Relaxed point defects in Bi2ZnO5 (Pbca)

Each is one defect in a periodic cell, named by the atoms that it adds and removes. Nearby atoms may have rearranged, and its site needn't be the most stable one. Unless it was free, the lattice is the bulk crystal's, which may come from another functional.

Zn in place of one O atom (Bi32O79Zn17, charge +3, atomic moments summing to 0.9 μB), relaxed in r2SCAN:
128
Lattice="-11.0477 0 0 -5.5238 0 10.0738 0 16.0292 0" pbc="T T T"
O -10.122 13.795 0.024
O -4.552 13.785 0.034
O -7.264 15.16 0.144
O -1.74 15.168 0.147
O -2.437 9.68 0.243
O -3.787 6.233 0.285
O -0.933 7.027 0.26
Zn -3.731 8.242 0.938
Bi -7.634 0.983 1.183
Bi -2.123 0.99 1.185
Bi -11.698 8.953 1.22
Bi -8.974 12.073 1.286
Bi -3.345 12.057 1.333
Bi -10.412 3.871 1.404
Bi -4.873 3.992 1.358
Bi -6.54 9.326 1.368
Zn -11.361 14.383 1.434
Zn -5.82 14.377 1.393
Zn -2.269 6.133 1.53
Zn -8.145 6.191 1.589
O -11.018 10.865 1.8
O -5.325 10.978 1.831
O -2.889 2.823 1.918
O -8.432 2.787 1.962
O -11.494 0.134 2.218
O -5.989 0.108 2.246
O -6.521 5.245 2.246
O -7.878 7.95 2.24
O -7.292 13.239 2.243
O -1.74 13.281 2.312
O -11.974 5.11 2.388
O -2.284 8.016 2.364
O -4.971 8.246 2.629
O -8.739 0.12 2.786
O -3.209 0.147 2.804
O -3.745 5.181 2.83
O -10.6 8.119 2.837
O -7.946 10.546 2.812
O -10.031 13.21 2.818
O -4.483 13.278 2.77
O -9.314 5.121 2.855
O -5.668 2.803 3.021
O -11.221 2.738 3.089
O -2.62 10.823 3.09
Zn -5.222 6.405 3.57
Zn -8.563 14.377 3.608
Zn -3.031 14.407 3.64
Bi -7.613 3.895 3.703
Zn -10.749 6.314 3.692
Bi -11.701 11.982 3.677
Bi -6.099 12.073 3.651
Bi -4.888 0.987 3.829
Bi -2.142 3.863 3.751
Bi -10.397 0.96 3.851
Bi -8.925 8.948 3.887
Bi -3.412 9.061 3.937
O -9.281 7.111 4.914
O -3.889 7.215 4.923
O -9.983 15.168 4.906
O -4.501 15.179 4.893
O -3.725 2.222 5.041
O -12.066 5.727 5.018
O -6.488 5.745 4.995
O -10.045 10.26 5.047
O -12.815 13.785 5.001
O -7.282 13.809 4.981
O -9.267 2.251 5.069
O -7.202 8.83 5.137
O -4.608 10.313 5.077
O -12.06 0.836 5.177
O -6.541 0.899 5.176
O -12.815 8.855 5.219
Bi -13.235 6.972 6.209
Bi -7.586 7.016 6.225
Bi -11.663 15.03 6.221
Bi -6.165 15.074 6.213
Zn -13.552 1.601 6.435
Zn -8.025 1.64 6.446
Bi -10.493 3.939 6.417
Bi -4.911 4.04 6.381
Zn -11.328 9.636 6.443
Bi -14.395 12.085 6.37
Bi -8.941 12.123 6.37
Zn -5.813 9.68 6.471
O -14.04 5.18 7.013
O -10.866 13.218 6.977
O -5.337 13.265 7.003
O -11.483 7.774 7.132
O -12.773 10.814 7.249
O -12.107 2.73 7.297
O -6.622 2.842 7.271
O -8.696 5.466 7.266
O -5.956 7.891 7.31
O -7.241 10.857 7.287
O -13.356 15.86 7.251
O -7.828 15.908 7.272
O -8.706 8.073 7.728
O -14.883 2.736 7.766
O -9.316 2.771 7.817
O -10.03 10.804 7.779
O -4.518 10.858 7.761
O -10.587 15.888 7.84
O -5.067 15.893 7.837
O -14.21 7.846 7.9
O -5.736 5.187 8.131
O -8.099 13.24 8.104
O -13.654 13.196 8.162
O -11.287 5.069 8.257
Bi -10.211 6.844 8.526
Zn -8.47 9.821 8.463
Zn -14.18 9.689 8.559
Zn -10.759 1.624 8.681
Zn -5.235 1.626 8.653
Bi -13.266 3.944 8.748
Bi -11.682 12.046 8.703
Bi -6.101 12.165 8.655
Bi -7.655 3.955 8.766
Bi -15.914 6.969 8.904
Bi -14.436 15.035 8.876
Bi -8.919 15.034 8.887
O -9.301 0.85 9.927
O -14.807 0.862 9.909
O -10.848 8.46 9.868
O -15.666 8.904 9.856
O -6.504 2.24 9.989
O -13.082 10.413 9.976
O -11.98 2.243 10.066
O -14.643 5.767 10.071

O in place of one Bi atom (Bi31O81Zn16, charge +1), loosely relaxed in r2SCAN:
128
Lattice="-11.0477 0 0 -5.5238 0 10.0738 0 16.0292 0" pbc="T T T"
O -3.759 5.733 0.004
O -6.508 7.207 0.097
O -10.093 13.793 0.082
O -4.59 13.791 0.052
O -0.993 7.138 0.185
O -7.272 15.218 0.179
O -1.761 15.161 0.175
Bi -6.089 9.034 1.146
Bi -7.728 1.037 1.182
Bi -2.167 1 1.152
Zn -7.964 6.422 1.25
Bi -11.634 9.031 1.169
Zn -2.576 6.482 1.342
Bi -4.934 4.039 1.368
Bi -8.898 12.041 1.359
Bi -3.368 12.051 1.357
Zn -5.813 14.461 1.431
Zn -11.328 14.446 1.457
O -10.787 4.813 1.714
O -8.48 2.827 1.892
O -10.887 10.894 1.858
O -5.32 10.867 1.891
O -2.973 2.82 1.958
O -11.515 0.245 2.228
O -5.997 0.239 2.232
O -12.01 5.259 2.249
O -6.645 5.28 2.229
O -7.79 8.159 2.175
O -2.249 8.159 2.25
O -7.247 13.281 2.268
O -1.717 13.281 2.297
O -9.783 5.36 2.516
O -3.777 5.308 2.687
O -8.78 0.167 2.822
O -3.239 0.152 2.791
O -5.028 8.172 2.773
O -10.574 8.261 2.85
O -10.01 13.263 2.784
O -4.487 13.287 2.766
O -8.078 10.845 3.103
O -2.585 10.855 3.104
O -5.744 2.944 3.247
Bi -7.744 3.904 3.547
Zn -5.241 6.393 3.604
Zn -8.582 14.418 3.638
Zn -3.04 14.408 3.644
O -11.329 2.916 3.697
Bi -2.194 3.857 3.744
Bi -11.658 12.001 3.663
Bi -6.128 12.033 3.66
Zn -10.863 6.598 3.79
Bi -8.807 9.007 3.84
Bi -10.446 1.032 3.908
Bi -4.898 1.028 3.85
Bi -3.367 9.032 3.854
O -9.155 7.048 4.736
O -3.791 7.176 4.863
O -10.008 15.199 4.906
O -4.457 15.231 4.905
O -3.559 2.274 4.961
O -12.04 5.749 5.011
O -6.366 5.692 5.042
O -12.846 13.737 5.005
O -7.277 13.815 4.969
O -9.167 2.222 5.128
O -9.976 10.171 5.13
O -4.524 10.23 5.117
O -12.122 0.73 5.214
O -6.491 0.886 5.239
O -12.746 8.812 5.158
O -7.169 8.774 5.18
Bi -7.598 6.92 6.218
Bi -13.22 6.985 6.223
Bi -11.669 14.963 6.235
Bi -6.123 15.017 6.229
Bi -10.408 3.951 6.381
Bi -4.953 4.029 6.377
Zn -11.327 9.632 6.436
Bi -14.424 12.014 6.417
Bi -8.894 11.996 6.391
Zn -13.512 1.57 6.475
Zn -7.972 1.615 6.525
Zn -5.781 9.608 6.483
O -14.016 5.135 6.914
O -8.457 5.153 6.98
O -10.863 13.158 6.965
O -5.341 13.187 6.972
O -11.509 7.829 7.224
O -12.067 2.748 7.254
O -6.545 2.781 7.307
O -5.998 7.845 7.331
O -12.768 10.77 7.282
O -7.243 10.771 7.278
O -13.352 15.817 7.298
O -7.819 15.842 7.274
O -14.832 2.719 7.76
O -8.76 7.835 7.755
O -14.304 7.881 7.784
O -10.01 10.757 7.806
O -4.496 10.767 7.839
O -10.585 15.862 7.833
O -5.06 15.87 7.845
O -9.304 2.76 7.858
O -11.288 5.146 8.147
O -5.708 5.171 8.102
O -13.64 13.15 8.199
O -8.13 13.161 8.165
Zn -8.552 9.601 8.614
Zn -10.775 1.621 8.661
Zn -5.222 1.636 8.695
Bi -13.257 3.992 8.687
Zn -14.094 9.628 8.66
Bi -11.655 12 8.72
Bi -6.152 12.017 8.717
Bi -7.625 3.983 8.767
Bi -10.419 6.967 8.817
Bi -15.918 6.948 8.895
Bi -14.445 14.99 8.902
Bi -8.924 14.994 8.89
O -14.876 0.804 9.916
O -9.372 0.8 9.942
O -6.612 2.2 9.922
O -14.515 5.744 9.856
O -9.941 8.79 9.905
O -12.077 2.254 9.971
O -15.476 8.78 9.961
O -12.796 10.231 9.983
O -7.278 10.203 9.97

O in place of one Bi atom (Bi31O81Zn16, charge +3), loosely relaxed in r2SCAN:
128
Lattice="-11.0477 0 0 -5.5238 0 10.0738 0 16.0292 0" pbc="T T T"
O -6.396 2.253 0.006
O -0.92 2.309 0.016
O -9.989 13.789 0.02
O -9.397 5.694 0.121
O -6.654 7.185 0.125
O -1.143 7.271 0.067
O -1.693 15.124 0.08
O -7.176 15.262 0.085
O -3.862 5.783 0.177
Bi -7.603 1.021 1.245
Bi -2.052 0.951 1.158
Bi -11.692 9.046 1.192
Bi -6.182 9.006 1.211
Bi -4.926 3.981 1.336
Zn -2.487 6.458 1.334
Zn -5.738 14.429 1.337
Zn -8.112 6.403 1.383
Bi -8.887 11.962 1.37
Bi -3.335 12.008 1.381
Zn -11.253 14.438 1.44
Bi -10.48 3.816 1.567
O -3.003 2.804 1.895
O -8.347 2.951 1.89
O -10.848 10.812 1.987
O -5.308 10.79 1.965
O -11.38 0.234 2.101
O -12.155 5.279 2.149
O -5.785 0.216 2.176
O -6.571 5.304 2.222
O -7.868 8.137 2.25
O -2.345 8.195 2.222
O -7.189 13.222 2.152
O -1.687 13.261 2.266
O -4.482 13.299 2.742
O -8.637 0.207 2.759
O -10.63 8.099 2.777
O -5.098 8.12 2.81
O -9.957 13.29 2.783
O -3.057 0.207 2.881
O -3.862 5.138 2.937
O -9.34 5.204 2.899
O -8.111 10.819 3.131
O -5.757 2.922 3.208
O -2.606 10.875 3.189
O -11.427 3.008 3.431
Zn -8.407 14.488 3.38
Bi -2.182 3.993 3.536
Bi -7.645 4.052 3.584
Zn -10.874 6.346 3.638
Bi -6.13 12.038 3.634
Zn -3.042 14.399 3.586
Zn -5.322 6.383 3.685
Bi -11.61 12.034 3.684
Bi -4.778 1.073 3.81
Bi -8.98 8.997 3.833
Bi -3.437 9.028 3.833
O -10.794 0.337 4.379
O -3.335 2.53 4.83
O -10.222 15.257 4.821
O -12.303 5.602 4.858
O -6.711 5.629 4.908
O -9.463 7.163 4.927
O -3.938 7.201 4.926
O -12.786 13.844 4.932
O -7.292 13.897 4.881
O -4.38 15.277 4.91
O -11.867 0.618 5.111
O -8.57 3.024 5.077
O -10.131 10.203 5.085
O -12.829 8.762 5.158
O -7.323 8.765 5.17
O -4.564 10.218 5.163
O -6.317 0.983 5.264
Bi -13.321 6.965 6.218
Bi -7.802 6.979 6.248
Bi -6.097 15.036 6.177
Bi -14.444 11.911 6.34
Zn -7.857 1.722 6.378
Bi -10.379 4.033 6.358
Zn -11.374 9.548 6.431
Zn -5.869 9.547 6.441
Bi -8.828 11.936 6.354
Zn -13.578 1.836 6.489
Bi -4.985 4.094 6.473
Bi -11.978 14.748 6.593
O -10.794 13.071 6.923
O -5.308 13.178 6.884
O -14.062 5.197 7.062
O -8.559 5.234 7.117
O -7.851 15.902 7.108
O -13.427 0.076 7.247
O -11.567 7.733 7.206
O -6.029 7.736 7.215
O -12.053 2.757 7.31
O -12.764 10.739 7.303
O -7.205 10.731 7.32
O -6.513 2.773 7.425
O -9.307 2.678 7.672
O -14.856 2.786 7.746
O -14.352 7.856 7.849
O -9.964 10.732 7.806
O -10.602 15.832 7.772
O -8.836 7.869 7.865
O -4.429 10.843 7.878
O -13.366 13.522 7.88
O -5.113 15.861 7.893
O -8.052 13.209 8.011
O -11.214 5.106 8.201
O -5.794 5.15 8.198
Zn -10.758 1.606 8.612
Zn -5.223 1.656 8.675
Zn -14.111 9.612 8.693
Zn -8.566 9.61 8.729
Bi -11.57 11.917 8.708
Bi -6.128 12.084 8.675
Bi -7.721 3.939 8.771
Bi -13.179 3.992 8.751
Bi -8.845 15.01 8.804
Bi -10.499 6.975 8.904
Bi -4.955 6.971 8.922
Bi -14.429 15.123 8.926
O -9.211 0.854 9.834
O -14.756 0.964 9.886
O -10.071 8.818 9.938
O -15.556 8.819 9.953
O -12.845 10.237 10.046
O -10.031 13.785 10.025
O -7.329 10.299 10.068

O in place of one Bi atom (Bi31O81Zn16, charge -1), loosely relaxed in r2SCAN:
128
Lattice="-11.0477 0 0 -5.5238 0 10.0738 0 16.0292 0" pbc="T T T"
O -3.74 5.765 0.032
O -6.508 7.184 0.12
O -10.077 13.782 0.067
O -4.559 13.782 0.053
O -1.027 7.166 0.163
O -7.259 15.174 0.171
O -1.74 15.152 0.162
Bi -7.685 1.008 1.177
Bi -2.126 1.002 1.174
Bi -11.651 9.024 1.176
Bi -6.107 9.01 1.154
Zn -8.016 6.399 1.278
Bi -4.947 4.025 1.39
Zn -2.517 6.42 1.393
Bi -8.897 12.017 1.36
Bi -3.372 12.013 1.358
Zn -11.329 14.405 1.435
Zn -5.802 14.414 1.423
O -10.74 4.873 1.694
O -8.482 2.793 1.857
O -2.974 2.804 1.947
O -5.335 10.841 1.911
O -10.888 10.883 1.87
O -11.518 0.156 2.242
O -6.655 5.269 2.239
O -7.809 8.156 2.188
O -5.995 0.168 2.255
O -11.979 5.308 2.324
O -2.26 8.152 2.262
O -1.721 13.245 2.275
O -7.244 13.252 2.265
O -9.685 5.385 2.55
O -3.772 5.276 2.72
O -8.772 0.137 2.792
O -3.238 0.129 2.77
O -5.043 8.156 2.786
O -10.007 13.244 2.782
O -4.483 13.254 2.773
O -10.585 8.262 2.855
O -8.092 10.842 3.113
O -2.589 10.835 3.107
O -5.771 2.904 3.216
O -11.312 2.815 3.414
Bi -7.856 3.921 3.521
Zn -5.249 6.368 3.612
Zn -8.575 14.406 3.629
Zn -3.04 14.4 3.628
Bi -2.119 3.836 3.711
Bi -11.659 11.99 3.663
Bi -6.13 12.016 3.668
Bi -4.884 1.031 3.845
Zn -10.851 6.567 3.777
Bi -10.43 1.028 3.872
Bi -8.829 9.002 3.855
Bi -3.377 9.013 3.863
O -9.195 7.086 4.793
O -3.794 7.169 4.878
O -10.007 15.184 4.89
O -4.465 15.205 4.888
O -3.583 2.243 4.968
O -6.415 5.718 5.037
O -12.83 13.76 4.982
O -7.279 13.807 4.966
O -9.152 2.207 5.068
O -12.017 5.783 5.063
O -10.006 10.194 5.12
O -4.537 10.233 5.107
O -12.083 0.772 5.224
O -6.493 0.867 5.226
O -12.763 8.823 5.178
O -7.189 8.802 5.185
Bi -7.605 6.943 6.235
Bi -11.667 14.991 6.221
Bi -6.121 15.023 6.216
Bi -13.218 6.992 6.255
Bi -10.428 3.987 6.412
Bi -4.933 4.029 6.359
Zn -11.328 9.633 6.444
Bi -14.424 12.023 6.407
Bi -8.902 12.016 6.389
Zn -13.501 1.615 6.475
Zn -7.969 1.627 6.49
Zn -5.793 9.631 6.478
O -14.022 5.171 6.967
O -8.489 5.201 7.023
O -10.878 13.169 6.956
O -5.349 13.191 6.966
O -12.066 2.759 7.298
O -6.549 2.794 7.291
O -11.534 7.867 7.283
O -6.016 7.885 7.34
O -12.77 10.782 7.289
O -7.248 10.791 7.284
O -13.348 15.841 7.285
O -7.815 15.85 7.266
O -14.841 2.737 7.761
O -9.295 2.765 7.84
O -14.34 7.92 7.768
O -8.776 7.879 7.758
O -10.011 10.782 7.809
O -4.492 10.789 7.834
O -10.576 15.854 7.835
O -5.054 15.862 7.842
O -11.256 5.175 8.143
O -5.743 5.216 8.05
O -8.126 13.178 8.149
O -13.639 13.166 8.17
Zn -8.559 9.628 8.628
Zn -10.756 1.62 8.654
Zn -5.197 1.636 8.683
Bi -13.267 3.994 8.745
Zn -14.1 9.638 8.667
Bi -11.657 12.016 8.717
Bi -6.149 12.036 8.713
Bi -7.615 3.987 8.766
Bi -10.402 6.981 8.842
Bi -4.889 6.965 8.893
Bi -14.429 14.998 8.896
Bi -8.908 15.005 8.895
O -14.552 5.787 9.844
O -14.843 0.8 9.908
O -9.332 0.802 9.941
O -6.592 2.169 9.908
O -9.959 8.822 9.914
O -12.011 2.201 10.02
O -15.507 8.813 9.957
O -12.809 10.23 10.002
O -7.302 10.223 9.999

O in place of one Bi atom (Bi31O81Zn16, charge -3), loosely relaxed in r2SCAN:
128
Lattice="-11.0477 0 0 -5.5238 0 10.0738 0 16.0292 0" pbc="T T T"
O -3.728 5.817 0.031
O -6.523 2.209 0.051
O -6.512 7.193 0.139
O -1.052 7.229 0.104
O -4.535 13.716 0.05
O -10.059 13.804 0.078
O -7.181 15.099 0.068
O -1.771 15.153 0.145
Bi -11.654 9.046 1.135
Bi -7.622 0.86 1.213
Bi -2.141 1.051 1.162
Bi -6.137 9.023 1.165
Bi -4.975 3.98 1.321
Zn -7.974 6.364 1.284
Bi -8.93 11.994 1.334
Zn -2.573 6.528 1.378
Bi -3.342 12.007 1.374
Zn -5.797 14.335 1.413
Zn -11.301 14.486 1.439
O -2.925 2.935 1.851
O -5.311 10.823 1.906
O -10.922 10.858 1.909
O -2.394 8.365 2.108
O -11.529 0.272 2.153
O -10.423 3.979 2.206
O -6.75 5.142 2.192
O -7.81 8.104 2.209
O -7.231 13.157 2.227
O -5.944 0.059 2.276
O -1.706 13.271 2.268
O -8.444 2.391 2.356
O -12.361 5.663 2.5
O -8.798 15.802 2.535
O -4.007 5.256 2.741
O -3.187 0.199 2.846
O -10.601 8.167 2.769
O -5.079 8.176 2.817
O -10.014 13.184 2.799
O -4.483 13.233 2.775
O -9.629 4.91 2.964
O -5.646 2.822 3.111
O -11.186 3.215 3.121
O -8.092 10.769 3.052
O -2.633 10.911 3.209
Bi -2.23 4.188 3.613
Zn -10.9 6.403 3.61
Zn -5.313 6.406 3.627
Zn -3.033 14.415 3.606
Bi -10.175 1.102 3.747
Bi -7.663 3.834 3.726
Bi -11.683 12.022 3.712
Bi -6.132 11.951 3.655
Zn -8.569 14.295 3.664
Bi -8.901 8.97 3.821
Bi -4.879 0.986 3.871
Bi -3.371 9.021 3.867
O -9.247 7.063 4.753
O -3.717 7.123 4.833
O -12.79 13.811 4.943
O -4.498 15.142 4.891
O -9.908 15.191 4.915
O -6.442 5.781 5.038
O -7.271 13.722 4.985
O -10.055 10.191 5.064
O -4.565 10.196 5.109
O -6.584 0.822 5.151
O -11.971 0.908 5.191
O -3.787 2.16 5.2
O -11.903 5.758 5.198
O -12.743 8.817 5.156
O -7.266 8.826 5.184
O -9.158 2.387 5.27
Bi -11.596 15.087 6.148
Bi -7.658 6.968 6.225
Bi -6.153 15.017 6.218
Bi -13.172 6.987 6.26
Zn -13.432 1.623 6.435
Bi -4.878 4.016 6.365
Zn -11.327 9.65 6.434
Bi -14.434 12.038 6.379
Bi -8.916 12.06 6.367
Bi -10.407 3.99 6.479
Zn -5.826 9.636 6.48
Zn -7.96 1.659 6.565
O -14.01 5.209 7.044
O -8.497 5.241 7.05
O -10.874 13.221 6.966
O -5.328 13.199 6.972
O -13.329 15.828 7.219
O -6.532 2.847 7.276
O -11.554 7.92 7.325
O -6.024 7.884 7.31
O -12.772 10.791 7.265
O -7.248 10.826 7.253
O -7.808 15.876 7.29
O -12.076 2.755 7.408
O -8.804 7.925 7.744
O -14.843 2.8 7.828
O -14.323 7.913 7.768
O -10.016 10.801 7.783
O -4.495 10.795 7.805
O -5.051 15.873 7.827
O -10.571 15.898 7.864
O -9.296 2.835 7.996
O -5.708 5.238 8.061
O -13.664 13.127 8.148
O -8.116 13.195 8.094
O -11.287 5.218 8.214
Zn -14.083 9.655 8.626
Zn -8.576 9.663 8.618
Zn -10.766 1.645 8.73
Zn -5.163 1.633 8.693
Bi -11.662 12.062 8.687
Bi -6.155 12.06 8.698
Bi -13.269 4.017 8.794
Bi -7.566 4.025 8.822
Bi -10.403 7 8.849
Bi -4.89 6.982 8.884
Bi -14.41 14.994 8.855
Bi -8.924 15.014 8.904
O -14.755 0.816 9.872
O -6.591 2.189 9.851
O -15.5 8.85 9.92
O -10 8.858 9.901
O -7.282 10.258 9.942
O -9.386 0.791 10.013
O -14.702 5.786 10.014
O -12.831 10.236 10.008

O in place of one Bi atom (Bi31O81Zn16, charge +2, atomic moments summing to 0.9 μB), loosely relaxed in r2SCAN:
128
Lattice="-11.0477 0 0 -5.5238 0 10.0738 0 16.0292 0" pbc="T T T"
O -6.406 2.242 0.015
O -9.982 13.787 0.003
O -1.711 15.09 0.041
O -9.398 5.695 0.119
O -6.653 7.186 0.122
O -1.141 7.271 0.064
O -7.189 15.237 0.094
O -3.861 5.787 0.178
Bi -2.031 0.936 1.136
Bi -7.618 0.996 1.247
Bi -6.185 9.011 1.202
Bi -0.649 9.052 1.184
Bi -4.907 3.964 1.33
Zn -2.486 6.46 1.334
Zn -5.752 14.42 1.345
Zn -8.11 6.405 1.378
Bi -8.893 11.984 1.369
Bi -3.342 12.02 1.379
Zn -11.245 14.471 1.416
Bi -10.484 3.8 1.575
O -2.984 2.805 1.898
O -8.346 2.944 1.893
O -11.4 0.256 2.048
O -10.854 10.816 1.976
O -5.317 10.791 1.966
O -12.152 5.277 2.146
O -5.806 0.207 2.176
O -6.56 5.301 2.204
O -2.34 8.194 2.227
O -7.202 13.228 2.171
O -1.692 13.269 2.25
O -7.864 8.137 2.252
O -8.66 0.212 2.768
O -10.628 8.092 2.762
O -5.093 8.118 2.796
O -9.971 13.301 2.77
O -4.485 13.293 2.751
O -3.079 0.207 2.862
O -3.854 5.143 2.93
O -9.332 5.201 2.896
O -8.124 10.824 3.135
O -5.747 2.926 3.207
O -2.608 10.876 3.19
Zn -8.458 14.503 3.436
O -11.413 3.015 3.453
Bi -2.176 3.989 3.533
Bi -7.634 4.056 3.573
Zn -10.872 6.342 3.632
Bi -6.138 12.046 3.643
Zn -3.033 14.411 3.586
Zn -5.314 6.383 3.672
Bi -11.625 12.058 3.678
Bi -4.783 1.052 3.805
Bi -8.988 8.999 3.829
Bi -3.441 9.034 3.834
O -10.646 0.375 4.536
O -3.328 2.53 4.833
O -12.301 5.604 4.856
O -6.707 5.631 4.893
O -9.465 7.161 4.917
O -3.932 7.197 4.921
O -12.816 13.804 4.944
O -7.287 13.888 4.886
O -4.39 15.265 4.916
O -10.117 15.229 4.982
O -8.562 3.029 5.074
O -10.143 10.194 5.082
O -11.803 0.625 5.228
O -12.83 8.759 5.159
O -7.328 8.761 5.169
O -4.574 10.21 5.159
O -6.326 0.982 5.252
Bi -13.319 6.963 6.219
Bi -7.805 6.97 6.239
Bi -6.104 15.044 6.181
Bi -14.444 11.939 6.344
Bi -8.845 11.943 6.342
Zn -7.869 1.708 6.367
Bi -10.385 4.024 6.359
Zn -11.38 9.552 6.437
Zn -5.871 9.552 6.448
Zn -13.546 1.819 6.477
Bi -4.976 4.085 6.46
Bi -11.929 14.787 6.525
O -10.8 13.079 6.921
O -5.319 13.191 6.897
O -14.056 5.197 7.069
O -8.569 5.234 7.105
O -7.852 15.903 7.118
O -13.416 0.058 7.237
O -11.57 7.733 7.209
O -6.036 7.738 7.213
O -12.056 2.763 7.332
O -12.775 10.744 7.301
O -7.219 10.735 7.312
O -6.513 2.777 7.397
O -9.311 2.67 7.667
O -14.85 2.786 7.738
O -14.358 7.861 7.84
O -9.979 10.736 7.797
O -8.839 7.87 7.854
O -4.445 10.844 7.873
O -13.363 13.514 7.861
O -10.632 15.803 7.857
O -5.107 15.868 7.886
O -8.07 13.205 7.994
O -11.218 5.103 8.205
O -5.79 5.152 8.184
Zn -10.756 1.6 8.625
Zn -5.215 1.657 8.674
Zn -14.121 9.623 8.687
Zn -8.578 9.616 8.71
Bi -11.587 11.949 8.695
Bi -6.14 12.093 8.675
Bi -7.708 3.923 8.761
Bi -13.184 3.979 8.764
Bi -8.861 15.002 8.808
Bi -10.494 6.97 8.902
Bi -4.955 6.968 8.917
Bi -14.415 15.117 8.901
O -9.2 0.869 9.842
O -14.741 0.961 9.866
O -15.558 8.816 9.946
O -10.071 8.818 9.932
O -12.854 10.238 10.042
O -10.036 13.765 10.045
O -6.447 2.343 10.059
O -7.338 10.293 10.055

O in place of one Bi atom (Bi31O81Zn16, charge -2, atomic moments summing to 0.9 μB), loosely relaxed in r2SCAN:
128
Lattice="-11.0477 0 0 -5.5238 0 10.0738 0 16.0292 0" pbc="T T T"
O -3.734 5.812 0.032
O -4.531 13.738 0.049
O -6.525 2.21 0.06
O -6.503 7.189 0.139
O -1.053 7.233 0.098
O -10.055 13.817 0.069
O -7.184 15.108 0.082
O -1.754 15.178 0.16
Bi -11.653 9.048 1.136
Bi -7.629 0.866 1.215
Bi -2.14 1.059 1.167
Bi -6.132 9.027 1.162
Bi -4.988 3.982 1.314
Zn -7.97 6.38 1.273
Bi -8.919 11.991 1.338
Zn -2.563 6.527 1.364
Bi -3.336 12.009 1.375
Zn -5.79 14.336 1.422
Zn -11.291 14.481 1.444
O -2.935 2.927 1.857
O -5.308 10.83 1.904
O -10.91 10.856 1.917
O -2.385 8.353 2.115
O -11.517 0.27 2.184
O -6.774 5.124 2.185
O -7.806 8.11 2.204
O -7.229 13.166 2.236
O -5.965 0.056 2.295
O -10.433 3.914 2.253
O -1.696 13.275 2.266
O -8.46 2.365 2.393
O -12.362 5.625 2.479
O -8.829 15.801 2.546
O -3.194 0.193 2.826
O -4.021 5.25 2.753
O -10.598 8.158 2.761
O -5.077 8.183 2.817
O -10.006 13.188 2.8
O -4.477 13.237 2.778
O -9.657 4.848 3.02
O -5.652 2.812 3.102
O -11.186 3.126 3.143
O -8.087 10.772 3.051
O -2.626 10.912 3.201
Bi -2.266 4.188 3.615
Zn -10.913 6.396 3.593
Zn -5.315 6.421 3.635
Zn -3.027 14.414 3.601
Bi -10.18 1.073 3.748
Bi -7.65 3.833 3.737
Bi -6.123 11.95 3.654
Bi -11.674 12.02 3.708
Zn -8.558 14.283 3.667
Bi -8.903 8.969 3.818
Bi -4.878 0.987 3.872
Bi -3.368 9.024 3.864
O -9.251 7.058 4.742
O -3.716 7.125 4.832
O -12.778 13.832 4.944
O -9.9 15.212 4.904
O -4.483 15.154 4.892
O -6.454 5.775 5.027
O -7.266 13.735 4.997
O -10.049 10.199 5.065
O -4.558 10.203 5.111
O -6.577 0.824 5.161
O -11.955 0.918 5.166
O -3.763 2.175 5.164
O -9.188 2.321 5.229
O -11.918 5.751 5.185
O -12.742 8.819 5.157
O -7.269 8.827 5.182
Bi -7.666 6.971 6.218
Bi -6.141 15.022 6.219
Bi -11.593 15.094 6.152
Bi -13.175 6.99 6.26
Zn -13.437 1.633 6.428
Bi -4.895 4.023 6.374
Zn -11.325 9.652 6.432
Bi -14.433 12.042 6.373
Bi -8.905 12.057 6.373
Bi -10.434 4.003 6.481
Zn -5.824 9.635 6.478
Zn -7.978 1.65 6.56
O -14.021 5.209 7.041
O -8.505 5.236 7.043
O -10.864 13.237 6.956
O -5.326 13.212 6.975
O -13.313 15.851 7.225
O -6.549 2.836 7.274
O -11.55 7.918 7.321
O -6.019 7.876 7.299
O -12.77 10.804 7.26
O -7.244 10.828 7.262
O -7.796 15.876 7.298
O -12.086 2.759 7.403
O -8.799 7.927 7.746
O -14.853 2.798 7.824
O -14.32 7.914 7.772
O -10.015 10.807 7.784
O -4.49 10.805 7.805
O -5.034 15.885 7.818
O -10.555 15.906 7.851
O -9.303 2.82 7.964
O -5.718 5.23 8.068
O -13.657 13.152 8.137
O -8.112 13.204 8.112
O -11.284 5.214 8.199
Zn -14.083 9.659 8.628
Zn -8.572 9.667 8.624
Zn -10.775 1.645 8.727
Zn -5.171 1.635 8.694
Bi -11.657 12.07 8.68
Bi -6.145 12.062 8.705
Bi -13.288 4.025 8.788
Bi -7.582 4.023 8.81
Bi -10.4 7.004 8.847
Bi -4.893 6.984 8.883
Bi -14.404 15.003 8.855
Bi -8.914 15.021 8.91
O -14.761 0.819 9.876
O -6.583 2.193 9.871
O -15.503 8.852 9.917
O -9.995 8.858 9.901
O -9.379 0.799 10.004
O -14.707 5.784 10.018
O -12.821 10.246 10.001
O -7.282 10.268 9.952
